Relaxed point defects in SiSeS (P21/c)

Each is one defect in a periodic cell, named by the atoms that it adds and removes. Nearby atoms may have rearranged, and its site needn't be the most stable one. Unless it was free, the lattice is the bulk crystal's, which may come from another functional.

Be in place of one Si atom (BeS16Se16Si15), loosely relaxed in r2SCAN+rVV10:
48
Lattice="5.0347 -7.6851 5.6134 5.0347 7.6851 5.6134 -3.2261 0 11.9167" pbc="T T T"
Be 0.894 0.48 1.114
Se 1.118 0.903 3.177
Si 4.352 -0.99 4.938
S 4.151 -6.606 5.632
Se 3.189 -2.801 5.648
S 3.652 0.912 5.613
Se 3.239 5.237 5.617
S -0.275 -0.893 6.019
Si 5.659 1.021 6.321
Si 3.637 -2.902 7.904
Si 3.629 4.964 7.867
S 5.667 -3.05 8.548
S 2.876 3.049 8.463
S 2.94 -4.803 8.57
Se 2.508 -1.051 8.608
Se 5.984 1.018 8.586
S 5.628 4.767 8.587
Se -0.686 0.968 8.933
Si 4.859 2.879 9.248
Si 4.97 -4.96 9.292
Si 2.794 -1.008 10.869
S 2.031 0.885 11.513
Se 5.135 2.894 11.523
Se 5.175 -4.786 11.588
Se 1.716 -2.864 11.593
S 4.795 -0.849 11.595
Se 1.619 4.87 11.592
S -1.583 -1.087 12
Si 4.034 1.041 12.247
Si 4.081 -6.648 12.263
Si 2.016 4.89 13.838
Si 1.885 -2.842 13.862
Se 7.51 -0.918 14.242
S 1.069 -4.783 14.33
Se 4.312 0.979 14.516
S 1.194 3.046 14.546
S 4.029 4.676 14.514
Se 0.806 -0.989 14.582
S 3.826 -3.07 14.754
Si 3.018 -5.004 15.132
Si 3.213 2.835 15.232
Si 7.797 -0.975 16.504
Si 1.564 6.744 16.809
S 7.096 0.927 17.173
Se 2.715 -5.207 17.437
Se 3.514 2.87 17.491
S 3.145 -0.881 17.557
Se 6.06 -0.889 20.197

Be in place of one Si atom (BeS16Se16Si15, charge +2), loosely relaxed in r2SCAN+rVV10:
48
Lattice="5.0347 -7.6851 5.6134 5.0347 7.6851 5.6134 -3.2261 0 11.9167" pbc="T T T"
Se 0.075 0.598 3.039
Si 4.345 -1.044 4.936
Se 3.72 4.983 5.484
Se 3.264 -2.937 5.609
S 3.586 0.863 5.553
S -0.029 -0.909 6.117
Si 5.597 1.018 6.287
Be 4.838 -6.629 6.488
Si -0.765 1.02 6.729
Si 4.012 4.97 7.718
Si 3.543 -2.895 7.865
S 5.575 -3.376 8.45
S 2.973 3.299 8.475
Se 5.891 1.02 8.555
S 5.909 4.75 8.601
S 2.544 -4.592 8.748
Se 2.662 -0.969 8.653
Se -0.496 0.946 8.959
Si 4.952 2.932 9.294
Si 4.507 -4.902 9.459
Si 9.245 -0.612 10.315
Si 2.913 -1.039 10.937
Si 3.016 6.684 11.036
S 8.154 0.941 11.129
S 2.119 0.858 11.528
Se 1.775 4.884 11.529
Se 5.304 -4.806 11.569
Se 5.144 2.97 11.559
Se 1.817 -2.896 11.677
S 4.916 -0.832 11.664
S -1.979 -0.265 11.79
Si 4.112 1.063 12.266
Si 1.989 4.97 13.85
Si 1.978 -2.885 13.955
Se 8.078 -0.662 14.236
S 1.215 -4.848 14.47
Se 4.369 1.064 14.534
S 1.229 3.071 14.467
Se 0.844 -1.033 14.582
S 3.951 4.846 14.663
S 3.904 -3.084 14.919
Si 3.174 -5.05 15.226
Si 3.232 2.899 15.242
S 7.309 0.914 17.182
Se 3.404 -5.693 17.534
Se 3.568 2.813 17.501
S 3.104 -0.904 17.608
Se 5.823 -0.832 19.978

Be in place of one Si atom (BeS16Se16Si15, charge +1, atomic moments summing to 0.6 μB), loosely relaxed in r2SCAN+rVV10:
48
Lattice="5.0347 -7.6851 5.6134 5.0347 7.6851 5.6134 -3.2261 0 11.9167" pbc="T T T"
Se 0.403 0.781 3.032
Si 4.364 -1.033 4.931
Se 3.708 4.968 5.533
Se 3.294 -2.911 5.639
S 3.617 0.871 5.566
S -0.092 -0.913 6.02
Si 5.627 1.02 6.296
Be 4.889 -6.64 6.574
Si -0.812 1.01 6.642
Si 3.862 4.97 7.804
Si 3.597 -2.846 7.898
S 5.639 -3.185 8.494
S 2.958 3.162 8.465
Se 5.944 1.01 8.56
S 5.8 4.759 8.642
S 2.693 -4.594 8.733
Se 2.61 -0.953 8.661
Se -0.536 0.914 8.883
Si 4.931 2.9 9.286
Si 4.701 -4.875 9.398
Si 9.255 -0.635 10.373
Si 2.88 -1.028 10.937
Si 2.943 6.674 10.917
S 8.201 0.939 11.187
Se 5.271 -4.781 11.595
S 2.093 0.858 11.567
Se 5.134 2.947 11.556
Se 1.738 4.876 11.569
Se 1.795 -2.896 11.668
S 4.883 -0.837 11.66
S -1.952 -0.265 11.788
Si 4.097 1.058 12.279
Si 1.97 -2.897 13.946
Si 1.981 4.971 13.861
Se 7.799 -0.827 14.208
S 1.2 -4.852 14.458
Se 4.382 1.071 14.546
S 1.23 3.069 14.501
Se 0.834 -1.046 14.58
S 3.956 4.843 14.654
S 3.897 -3.106 14.899
Si 3.171 -5.083 15.191
Si 3.238 2.906 15.248
S 7.255 0.901 17.135
Se 3.421 -5.692 17.48
Se 3.579 2.824 17.507
S 3.137 -0.885 17.571
Se 5.825 -0.837 20.026

Be in place of one Si atom (BeS32Se32Si31, charge -2), relaxed in r2SCAN+rVV10:
96
Lattice="3.2261 7.6851 -11.9167 -3.2261 7.6851 11.9167 10.0694 0 11.2269" pbc="T T T"
Se 3.325 10.573 -5.953
S 2.982 6.806 -5.907
Si 2.263 8.716 -5.252
Se 5.697 6.697 -3.294
S 2.195 4.725 -2.99
Se 2.558 8.677 -2.979
S 2.179 12.408 -2.964
Si 1.444 10.529 -2.282
Si 1.467 2.867 -2.136
Si 6.015 6.671 -1.027
S 5.291 8.572 -0.356
Se 4.859 4.843 -0.338
S 8.032 6.803 -0.336
Se 4.882 12.509 -0.317
Se 1.767 2.811 0.031
S 1.372 6.803 0.04
Se 1.744 10.554 -0.01
S 1.378 14.481 0.044
Si 7.309 8.699 0.339
Be 0.613 0.982 0.687
Si 0.644 8.701 0.699
Si 5.18 4.837 1.924
Si 5.188 12.546 1.947
Se 10.746 6.711 2.331
S 4.457 2.948 2.614
S 7.197 4.717 2.625
Se 7.625 8.69 2.604
S 4.47 10.643 2.625
Se 4.035 14.371 2.648
Se 4.062 6.677 2.661
S 7.206 12.416 2.652
Se 0.972 0.978 2.934
S 0.566 4.713 3.038
Se 0.943 8.691 2.967
S 0.564 12.41 2.988
Si 6.468 2.828 3.321
Si 6.485 10.517 3.322
Si -0.101 2.735 3.655
Si -0.18 10.54 3.686
Si 11.051 6.677 4.585
Si 4.386 6.666 4.92
Si 4.373 14.373 4.906
Se 9.925 4.834 5.297
S 10.314 8.565 5.273
S 3.655 0.896 5.596
Se 6.797 2.846 5.581
Se 3.263 4.826 5.635
S 6.401 6.794 5.624
S 3.664 8.565 5.597
Se 6.803 10.53 5.587
Se 3.256 12.529 5.636
S 6.386 14.485 5.616
Se 0.134 10.551 5.947
S -0.25 6.83 5.985
Si 5.666 1.009 6.308
Si 5.678 8.691 6.3
Si -0.987 8.714 6.701
Si 10.259 4.832 7.566
Si 10.221 12.579 7.583
Si 3.585 4.846 7.899
Si 3.584 12.542 7.895
S 9.507 10.655 8.236
S 9.524 2.978 8.281
Se 9.122 6.681 8.292
Se 9.123 14.387 8.31
Se 6.021 0.999 8.564
S 2.867 2.948 8.574
S 5.599 4.726 8.599
Se 2.446 6.676 8.616
Se 5.998 8.684 8.561
S 2.856 10.648 8.578
S 5.599 12.408 8.596
Se -0.692 8.684 8.943
Si 4.883 2.826 9.283
Si 4.868 10.52 9.285
Si 9.428 6.656 10.556
Si 9.492 14.482 10.631
Si 2.766 6.668 10.881
S 8.678 0.906 11.24
S 8.702 8.562 11.22
Se 8.315 12.55 11.249
Se 8.322 4.821 11.285
Se 5.196 2.858 11.545
Se 5.183 10.533 11.549
S 4.784 6.795 11.576
S 2.039 8.561 11.56
Si 4.053 8.689 12.252
Si 8.622 12.555 13.476
Si 8.643 4.823 13.56
S 7.905 2.96 14.239
Se 7.508 6.685 14.243
S 7.88 10.673 14.216
Se 4.373 8.677 14.516
Si 7.808 6.689 16.504
Se 6.705 4.842 17.221
S 7.077 8.581 17.184

Be in place of one Si atom (BeS32Se32Si31, charge -1, atomic moments summing to 0.6 μB), relaxed in r2SCAN+rVV10:
96
Lattice="3.2261 7.6851 -11.9167 -3.2261 7.6851 11.9167 10.0694 0 11.2269" pbc="T T T"
Se 4.121 8.624 -8.936
S 2.976 6.795 -5.887
Se 3.314 10.576 -5.937
Si 2.248 8.708 -5.246
Se 5.678 6.684 -3.297
Se 2.555 8.701 -2.977
S 2.145 4.635 -2.887
S 2.149 12.443 -2.949
Si 1.432 10.547 -2.28
Si 1.402 2.721 -2.242
Si 6.005 6.664 -1.032
S 11.712 8.552 -0.631
S 5.281 8.56 -0.354
Se 8.401 10.541 -0.371
Se 4.867 4.829 -0.32
S 8.023 6.794 -0.343
Se 4.879 12.514 -0.323
Se 1.734 2.518 -0.02
S 1.391 6.8 0.026
Se 1.744 10.55 -0.013
Si 7.3 8.689 0.341
Si 0.653 8.693 0.695
Be 0.324 0.945 0.853
Si 5.186 4.845 1.942
Si 5.189 12.532 1.943
Se 10.739 6.698 2.339
S 4.453 2.955 2.625
S 7.201 4.713 2.644
Se 7.621 8.678 2.606
S 4.47 10.633 2.625
S 7.205 12.407 2.648
Se 4.034 14.355 2.646
Se 4.064 6.685 2.665
S 0.593 4.652 2.984
Se 0.97 8.69 2.959
S 0.583 12.441 3.022
Si 6.466 2.823 3.328
Si 6.485 10.508 3.324
Si -0.146 2.736 3.687
Si -0.148 10.541 3.666
Si 11.049 6.654 4.6
Si 4.388 6.667 4.925
Si 4.364 14.36 4.906
Se 9.938 4.796 5.308
S 10.302 8.542 5.272
S 3.637 0.881 5.593
Se 6.777 2.842 5.59
Se 3.263 4.828 5.635
S 6.402 6.793 5.633
S 3.663 8.562 5.608
Se 6.798 10.529 5.59
Se 3.259 12.511 5.64
S 6.377 14.482 5.612
S -0.238 6.785 5.932
Se 0.157 10.53 5.932
Si 5.647 1.002 6.305
Si 5.678 8.689 6.31
Si -0.965 8.676 6.617
Si 10.229 4.788 7.576
Si 10.202 12.586 7.571
Si 3.584 4.842 7.897
Si 3.583 12.535 7.9
S 9.469 2.906 8.237
S 9.49 10.672 8.242
Se 9.127 6.649 8.281
Se 9.042 14.395 8.255
Se 5.983 0.98 8.562
S 2.854 2.95 8.571
S 5.597 4.713 8.601
Se 2.459 6.68 8.615
Se 6.001 8.678 8.571
S 2.859 10.64 8.586
S 5.598 12.406 8.605
Se -0.69 8.596 8.871
Si 4.867 2.818 9.285
Si 4.872 10.515 9.291
Si 9.449 6.643 10.545
Si 9.379 14.531 10.547
Si 2.778 6.664 10.878
S 8.711 8.542 11.211
Se 8.433 12.527 11.235
Se 8.369 4.778 11.251
S 4.791 6.791 11.586
S 2.056 8.561 11.555
Se 5.19 10.532 11.553
S -1.904 7.001 11.864
Si 4.066 8.688 12.264
Si 8.655 4.803 13.53
Si 8.65 12.571 13.491
S 7.876 2.97 14.25
Se 7.517 6.665 14.197
S 7.92 10.667 14.172
Se 4.371 8.67 14.528
Si 7.814 6.658 16.459
S 7.095 8.56 17.126
Se 6.688 4.838 17.211
